Relaxed structures: Fm-3m Ag(111) on Fm-3m HfO2(110)

10 cells of Ag(111) on 4 of HfO2(110), with [1-21] along [001]; the film is strained by +0.8% and −1.3% in the plane and +0.4% along its normal. The learned potential PET-MAD placed the film on the substrate, for up to three pairs of terminations. DFT then relaxed up to 6 Å on each side of the interface, with the rest of the substrate held and the rest of the film rigid, and the same atoms of each slab alone.

The interface (Ag50Hf44O88), relaxed in r2SCAN+rVV10:
182
Lattice="0 5.0379 0 -14.2494 0 0 0 0 43.2" pbc="T T F"
O -12.468 1.212 6.674
O -8.905 1.212 6.674
O -5.343 1.212 6.674
O -1.781 1.212 6.674
O -12.468 3.824 6.672
O -8.905 3.824 6.672
O -5.343 3.824 6.672
O -1.781 3.824 6.672
Hf -10.686 5.034 6.929
Hf -7.124 5.034 6.929
Hf -3.561 5.034 6.929
Hf 0.001 5.034 6.929
Hf -12.466 2.517 8.327
Hf -8.904 2.517 8.327
Hf -5.342 2.517 8.327
Hf -1.779 2.517 8.327
O -10.686 1.262 8.499
O -7.124 1.262 8.499
O -3.561 1.262 8.499
O 0.001 1.262 8.499
O -14.248 3.763 8.498
O -10.685 3.763 8.498
O -7.123 3.763 8.498
O -3.56 3.763 8.498
O -12.467 1.262 10.279
O -8.905 1.262 10.279
O -5.343 1.262 10.279
O -1.78 1.262 10.279
O -12.468 3.783 10.278
O -8.905 3.783 10.278
O -5.343 3.783 10.278
O -1.781 3.783 10.278
Hf -10.688 0 10.351
Hf -7.125 0 10.351
Hf -3.563 0 10.351
Hf -0.001 0 10.351
O -10.687 1.26 12.064
O -7.125 1.26 12.064
O -3.562 1.26 12.064
O 0 1.26 12.064
Hf -12.468 2.519 12.064
Hf -8.906 2.519 12.064
Hf -5.343 2.519 12.064
Hf -1.781 2.519 12.064
O -10.687 3.779 12.064
O -7.125 3.779 12.064
O -3.562 3.779 12.064
O 0 3.779 12.064
Hf -10.687 0 13.846
Hf -7.125 0 13.846
Hf -3.562 0 13.846
Hf 0 0 13.846
O -12.468 1.26 13.846
O -8.906 1.26 13.846
O -5.343 1.26 13.846
O -1.781 1.26 13.846
O -12.468 3.779 13.846
O -8.906 3.779 13.846
O -5.343 3.779 13.846
O -1.781 3.779 13.846
O -10.687 1.26 15.627
O -7.125 1.26 15.627
O -3.562 1.26 15.627
O 0 1.26 15.627
Hf -12.468 2.519 15.627
Hf -8.906 2.519 15.627
Hf -5.343 2.519 15.627
Hf -1.781 2.519 15.627
O -10.687 3.779 15.627
O -7.125 3.779 15.627
O -3.562 3.779 15.627
O 0 3.779 15.627
Hf -10.687 0 17.408
Hf -7.125 0 17.408
Hf -3.562 0 17.408
Hf 0 0 17.408
O -12.468 1.26 17.408
O -8.906 1.26 17.408
O -5.343 1.26 17.408
O -1.781 1.26 17.408
O -12.468 3.779 17.408
O -8.906 3.779 17.408
O -5.343 3.779 17.408
O -1.781 3.779 17.408
O -10.687 1.26 19.189
O -7.125 1.26 19.189
O -3.562 1.26 19.189
O 0 1.26 19.189
Hf -12.468 2.519 19.189
Hf -8.906 2.519 19.189
Hf -5.343 2.519 19.189
Hf -1.781 2.519 19.189
O -10.687 3.779 19.189
O -7.125 3.779 19.189
O -3.562 3.779 19.189
O 0 3.779 19.189
Hf -10.687 0.032 20.918
Hf -7.125 0.032 20.919
Hf -3.564 0.028 20.918
Hf 0.001 0.03 20.918
O -1.781 4.011 20.945
O -12.465 1.486 21.01
O -8.905 1.478 20.999
O -5.348 1.483 21.008
O -1.781 1.486 21.016
O -12.47 4.008 20.954
O -8.907 3.997 20.977
O -5.342 4.004 20.959
O -14.236 1.075 22.782
O -10.672 1.08 22.774
O -7.135 1.083 22.774
O -3.579 1.078 22.78
O -10.703 3.581 22.788
O -7.113 3.582 22.787
O -3.551 3.579 22.783
O -0.008 3.575 22.784
Hf -12.47 2.416 22.95
Hf -8.907 2.427 22.939
Hf -5.343 2.42 22.946
Hf -1.782 2.411 22.945
Hf -10.688 4.914 24.386
Hf -7.126 4.915 24.385
Hf -3.559 4.913 24.388
Hf -0.005 4.911 24.39
O -12.441 1.187 24.6
O -8.904 1.187 24.603
O -5.367 1.186 24.601
O -1.785 1.182 24.583
O -12.487 3.775 24.608
O -8.908 3.777 24.58
O -5.326 3.777 24.601
O -1.779 3.774 24.614
Ag -8.846 1.281 27.026
Ag -11.703 1.279 27.07
Ag -5.988 1.279 27.056
Ag -13.11 3.787 27.099
Ag -4.581 3.787 27.114
Ag -1.722 3.785 27.065
Ag -3.143 1.269 27.152
Ag -0.298 1.269 27.163
Ag -10.266 3.79 27.195
Ag -7.424 3.79 27.205
Ag -10.27 0.449 29.429
Ag -7.421 0.451 29.427
Ag -3.141 2.956 29.434
Ag -0.299 2.959 29.431
Ag -13.116 0.428 29.455
Ag -4.574 0.43 29.45
Ag -1.721 0.426 29.472
Ag -11.705 2.936 29.458
Ag -8.846 2.93 29.48
Ag -5.987 2.933 29.463
Ag -13.12 2.091 31.793
Ag -10.27 2.091 31.793
Ag -7.42 2.091 31.793
Ag -4.57 2.091 31.793
Ag -1.72 2.091 31.793
Ag -11.695 4.61 31.793
Ag -8.845 4.61 31.793
Ag -5.995 4.61 31.793
Ag -3.145 4.61 31.793
Ag -0.295 4.61 31.793
Ag -11.694 1.241 34.15
Ag -8.844 1.241 34.15
Ag -5.994 1.241 34.15
Ag -3.144 1.241 34.15
Ag -0.294 1.241 34.15
Ag -13.119 3.76 34.15
Ag -10.269 3.76 34.15
Ag -7.419 3.76 34.15
Ag -4.569 3.76 34.15
Ag -1.719 3.76 34.15
Ag -13.119 0.397 36.516
Ag -10.269 0.397 36.516
Ag -7.419 0.397 36.516
Ag -4.569 0.397 36.516
Ag -1.719 0.397 36.516
Ag -11.694 2.916 36.516
Ag -8.844 2.916 36.516
Ag -5.994 2.916 36.516
Ag -3.144 2.916 36.516
Ag -0.294 2.916 36.516

The strained slab of Fm-3m Ag(111) alone (Ag50), relaxed in r2SCAN+rVV10:
50
Lattice="0 5.0379 0 -14.2494 0 0 0 0 23.04" pbc="T T F"
Ag -11.696 1.298 6.84
Ag -8.846 1.298 6.84
Ag -5.996 1.299 6.84
Ag -3.146 1.299 6.84
Ag -0.296 1.297 6.84
Ag -13.121 3.816 6.84
Ag -10.271 3.817 6.84
Ag -7.421 3.818 6.84
Ag -4.571 3.818 6.84
Ag -1.722 3.817 6.841
Ag -13.119 0.438 9.181
Ag -10.269 0.438 9.181
Ag -7.419 0.439 9.181
Ag -4.57 0.439 9.18
Ag -1.72 0.438 9.181
Ag -11.694 2.957 9.181
Ag -8.845 2.957 9.18
Ag -5.995 2.958 9.181
Ag -3.145 2.957 9.181
Ag -0.295 2.957 9.181
Ag -13.119 2.099 11.521
Ag -10.269 2.099 11.521
Ag -7.419 2.099 11.521
Ag -4.569 2.099 11.521
Ag -1.719 2.099 11.521
Ag -11.694 4.618 11.521
Ag -8.844 4.618 11.521
Ag -5.994 4.618 11.521
Ag -3.144 4.618 11.521
Ag -0.294 4.618 11.521
Ag -11.692 1.249 13.877
Ag -8.843 1.249 13.877
Ag -5.993 1.249 13.877
Ag -3.143 1.249 13.877
Ag -0.293 1.249 13.877
Ag -13.117 3.768 13.877
Ag -10.268 3.768 13.877
Ag -7.418 3.768 13.877
Ag -4.568 3.768 13.877
Ag -1.718 3.768 13.877
Ag -13.117 0.405 16.244
Ag -10.267 0.405 16.244
Ag -7.418 0.405 16.244
Ag -4.568 0.405 16.244
Ag -1.718 0.405 16.244
Ag -11.692 2.924 16.244
Ag -8.842 2.924 16.244
Ag -5.993 2.924 16.244
Ag -3.143 2.924 16.244
Ag -0.293 2.924 16.244
